Relaxed surfaces of DyAs (Fm-3m)

Miller indices refer to the conventional cell with roughly a = 5.8 Å. A slab's termination, or an adsorbate's site, needn't be the most stable one. Unless it was free, the lattice is the bulk crystal's, which may come from another functional.

A (100) slab (5 As and 5 Dy atoms), relaxed in PBEsol:
10
Lattice="4.0533 0 0 0 4.0533 0 0 0 26.8045" pbc="T T F"
As 2.027 2.027 7.601
Dy 0 0 7.771
As 0 0 10.546
Dy 2.027 2.027 10.532
Dy 0 0 13.402
As 2.027 2.027 13.402
As 0 0 16.258
Dy 2.027 2.027 16.272
Dy 0 0 19.034
As 2.027 2.027 19.203
